Relaxed point defects in KIn4 (I4/mmm)

Each is one defect in a periodic cell, named by the atoms that it adds and removes. Nearby atoms may have rearranged, and its site needn't be the most stable one. Unless it was free, the lattice is the bulk crystal's, which may come from another functional.

One interstitial H atom (HIn8K2), relaxed in r2SCAN with the lattice free:
11
Lattice="-4.8713 0.0001 0 -4.8714 -5.0836 0.0937 -9.7427 -0.2378 12.5322" pbc="T T T"
In -7.252 -2.291 1.542
In -9.687 -2.997 2.987
In -7.252 -4.979 3.34
H -9.687 -2.052 4.689
In -4.816 -0.097 5.034
K -12.123 -2.559 6.396
In -14.559 -4.937 7.977
In -9.687 -2.45 9.488
In -12.123 -0.336 9.572
In -12.123 -2.929 11.216
K -14.559 -0.241 12.516
